Relaxed structures: R-3m PdCoO2(0001) on Fm-3m K2Te(111)

4 cells of PdCoO2(0001) on 1 of K2Te(111), with [11-20] along [10-1]; the film is strained by +2.1% and +2.1% in the plane and −0.6% along its normal. The learned potential PET-MAD placed the film on the substrate, for up to three pairs of terminations. DFT then relaxed up to 6 Å on each side of the interface, with the rest of the substrate held and the rest of the film rigid, and the same atoms of each slab alone.

The interface (8 Co, 8 K, 16 O, 8 Pd and 4 Te atoms), relaxed in r2SCAN+rVV10:
44
Lattice="5.7496 0 0 -2.8748 4.9793 0 0 0 40.32" pbc="T T F"
K -0.001 3.322 6.71
Te 0 0.001 7.816
K 2.883 1.669 9.029
K 0 0 11.363
Te 2.875 1.66 12.537
K 0 3.32 13.71
K 2.875 1.66 16.057
Te 0 3.32 17.231
K 0 0 18.405
K 0.017 3.324 20.976
K 2.894 1.665 21.285
Te 0.018 0.005 21.793
Pd 1.406 0.819 23.904
Pd 4.371 0.815 23.904
Pd 0.012 3.333 23.939
Pd 2.885 3.38 23.904
O 1.469 0.853 25.982
O 4.303 0.853 25.982
O 0.01 3.33 26.018
O 2.885 3.306 25.982
Co 0.011 0.011 26.909
Co 2.886 0.015 26.926
Co -1.431 2.498 26.926
Co 1.452 2.499 26.926
O 0.011 1.664 27.858
O 2.886 1.671 27.864
O -1.433 4.164 27.858
O 1.454 4.164 27.858
Pd 0.01 1.673 29.851
Pd 2.885 1.673 29.851
Pd -1.428 4.162 29.851
Pd 1.447 4.162 29.851
O 0.008 1.677 31.816
O 2.883 1.677 31.816
O -1.43 4.166 31.816
O 1.445 4.166 31.816
Co 1.445 0.849 32.776
Co 4.319 0.849 32.776
Co 0.007 3.338 32.776
Co 2.882 3.338 32.776
O 0.008 0.019 33.618
O 2.883 0.019 33.618
O -1.429 2.509 33.618
O 1.446 2.509 33.618

The strained slab of R-3m PdCoO2(0001) alone (8 Co, 16 O and 8 Pd atoms), relaxed in r2SCAN+rVV10:
32
Lattice="5.7496 0 0 -2.8748 4.9793 0 0 0 23.04" pbc="T T F"
Pd 1.454 0.849 6.692
Pd 4.329 0.849 6.692
Pd 0.017 3.338 6.692
Pd 2.892 3.338 6.692
O 1.447 0.841 8.72
O 4.323 0.841 8.719
O 0.01 3.33 8.72
O 2.885 3.33 8.719
Co 0.01 0.011 9.653
Co 2.885 0.011 9.653
Co -1.428 2.5 9.653
Co 1.447 2.5 9.653
O 0.01 1.67 10.591
O 2.885 1.67 10.592
O -1.427 4.16 10.591
O 1.447 4.16 10.592
Pd 0.008 1.67 12.588
Pd 2.883 1.67 12.588
Pd -1.43 4.16 12.588
Pd 1.445 4.16 12.588
O 0.006 1.674 14.553
O 2.881 1.674 14.553
O -1.432 4.163 14.553
O 1.443 4.163 14.553
Co 1.443 0.846 15.513
Co 4.317 0.846 15.513
Co 0.005 3.336 15.513
Co 2.88 3.336 15.513
O 0.006 0.017 16.355
O 2.881 0.017 16.355
O -1.431 2.506 16.355
O 1.444 2.506 16.355

The interface (8 Co, 8 K, 16 O, 8 Pd and 4 Te atoms), relaxed in r2SCAN+rVV10:
44
Lattice="5.7496 0 0 -2.8748 4.9793 0 0 0 43.2" pbc="T T F"
K -0.001 3.322 7.235
Te 0 0.001 8.34
K 2.883 1.669 9.554
K 0 0 11.887
Te 2.875 1.66 13.061
K 0 3.32 14.235
K 2.875 1.66 16.582
Te 0 3.32 17.756
K 0 0 18.929
K -0.016 3.254 21.498
Te 2.858 4.908 22.455
K 2.856 1.568 24.106
O 1.418 2.381 26.182
O 4.29 2.38 26.183
O -0.021 4.873 26.182
O 2.854 4.871 26.215
Co 1.416 0.721 27.091
Co 4.292 0.721 27.091
Co -0.021 3.211 27.082
Co 2.854 3.212 27.092
O -0.021 1.556 28.035
O 2.854 1.551 28.04
O -1.454 4.038 28.035
O 1.412 4.038 28.035
Pd 2.855 1.549 30.014
Pd -0.02 1.55 30.011
Pd -1.456 4.038 30.011
Pd 1.417 4.038 30.011
O -0.019 1.547 32.009
O 2.856 1.547 32.009
O -1.456 4.037 32.009
O 1.419 4.037 32.009
Co 1.418 2.377 32.942
Co 4.293 2.377 32.942
Co -0.019 4.867 32.942
Co 2.855 4.867 32.942
O 1.418 0.719 33.86
O 4.293 0.719 33.86
O -0.02 3.208 33.86
O 2.855 3.208 33.86
Pd 1.414 0.734 35.909
Pd 4.289 0.734 35.909
Pd -0.023 3.224 35.909
Pd 2.852 3.224 35.909

The strained slab of R-3m PdCoO2(0001) alone (8 Co, 16 O and 8 Pd atoms), relaxed in r2SCAN+rVV10:
32
Lattice="5.7496 0 0 -2.8748 4.9793 0 0 0 23.04" pbc="T T F"
O 1.414 2.373 6.669
O 4.289 2.373 6.669
O -0.023 4.863 6.669
O 2.852 4.862 6.668
Co 1.415 0.713 7.527
Co 4.29 0.713 7.527
Co -0.023 3.203 7.527
Co 2.852 3.203 7.527
O -0.023 1.543 8.486
O 2.852 1.542 8.486
O -1.46 4.032 8.486
O 1.415 4.032 8.486
Pd -0.021 1.54 10.461
Pd 2.853 1.54 10.461
Pd -1.459 4.03 10.461
Pd 1.416 4.03 10.461
O -0.021 1.538 12.457
O 2.854 1.538 12.457
O -1.458 4.028 12.457
O 1.417 4.028 12.457
Co 1.416 2.368 13.39
Co 4.291 2.368 13.39
Co -0.021 4.857 13.39
Co 2.853 4.857 13.39
O 1.416 0.709 14.308
O 4.291 0.709 14.308
O -0.022 3.199 14.308
O 2.853 3.199 14.308
Pd 1.412 0.725 16.357
Pd 4.287 0.725 16.357
Pd -0.025 3.214 16.357
Pd 2.85 3.214 16.357
